Relaxed surfaces of GaSbZn2Se2 (Imm2)

Miller indices refer to the conventional cell with roughly a = 4.1 Å, b = 12.2 Å, c = 5.8 Å. A slab's termination, or an adsorbate's site, needn't be the most stable one. Unless it was free, the lattice is the bulk crystal's, which may come from another functional.

A (010) slab (3 Ga, 3 Sb, 6 Se and 6 Zn atoms), relaxed in r2SCAN:
18
Lattice="4.1621 0 0 0 5.7977 0 0 0 30.881" pbc="T T F"
Se 2.081 1.581 7.086
Zn 0 0.415 7.594
Ga 2.081 2.815 9.198
Sb 0 4.322 9.292
Se 2.081 1.465 11.312
Zn 0 0.045 11.397
Zn 2.081 2.933 13.317
Se 0 4.352 13.374
Sb 2.081 1.447 15.441
Ga 0 5.723 15.441
Se 0 4.352 17.507
Zn 2.081 2.933 17.564
Zn 0 0.045 19.484
Se 2.081 1.465 19.569
Sb 0 4.322 21.589
Ga 2.081 2.815 21.683
Zn 0 0.415 23.287
Se 2.081 1.581 23.795

A (132) slab (5 Ga, 5 Sb, 10 Se and 10 Zn atoms), relaxed in r2SCAN with the first 6 atoms held:
30
Lattice="7.1402 0 0 -0.0724 10.144 0 0 0 22.6313" pbc="T T F"
Se 2.341 0.862 11.313
Zn 2.273 3.378 11.316
Sb 4.712 4.249 11.312
Ga 4.723 6.826 11.261
Se 7.075 7.624 11.326
Zn -0.061 10.141 11.37
Sb 0.194 7.39 6.718
Se 2.422 0.842 7.158
Se 4.706 4.219 7.177
Ga 0.263 9.812 7.552
Zn 5.063 6.623 7.656
Zn 2.652 3.14 7.847
Zn 1.058 6.847 9.139
Sb 5.933 0.829 9.244
Ga 5.903 3.416 9.153
Zn 3.431 10.115 9.206
Se 1.092 4.285 9.302
Se 3.479 7.617 9.253
Sb 3.435 7.681 13.342
Ga 3.532 0.132 13.428
Se 5.93 0.856 13.392
Se 1.107 4.251 13.378
Zn 1.01 6.804 13.438
Zn 5.905 3.359 13.455
Ga 2.649 3.207 14.932
Zn 5.045 6.541 14.938
Zn 0.191 9.838 14.965
Se 4.762 4.185 15.515
Se -0.009 7.498 15.544
Sb 2.486 0.793 15.775

A (100) slab (5 Ga, 5 Sb, 10 Se and 10 Zn atoms), relaxed in r2SCAN:
30
Lattice="5.7977 0 0 0 12.3691 0 0 0 22.6043" pbc="T T F"
Sb 4.242 6.185 6.713
Se 4.417 2.048 7.112
Se 4.417 10.321 7.112
Zn 5.57 4.181 7.645
Zn 5.57 8.188 7.645
Ga 5.476 0 7.682
Ga 3.08 6.185 9.055
Zn 3.094 2.159 9.211
Zn 3.094 10.21 9.211
Sb 1.667 0 9.254
Se 1.619 4.13 9.25
Se 1.619 8.239 9.25
Ga 0.048 0 11.302
Se 4.511 2.091 11.302
Zn 0.212 4.123 11.302
Sb 4.439 6.185 11.302
Zn 0.212 8.246 11.302
Se 4.511 10.278 11.302
Sb 1.667 0 13.35
Zn 3.094 2.159 13.393
Se 1.619 4.13 13.354
Se 1.619 8.239 13.354
Zn 3.094 10.21 13.393
Ga 3.08 6.185 13.549
Ga 5.476 0 14.922
Zn 5.57 4.181 14.96
Zn 5.57 8.188 14.96
Se 4.417 2.048 15.492
Se 4.417 10.321 15.492
Sb 4.242 6.185 15.891
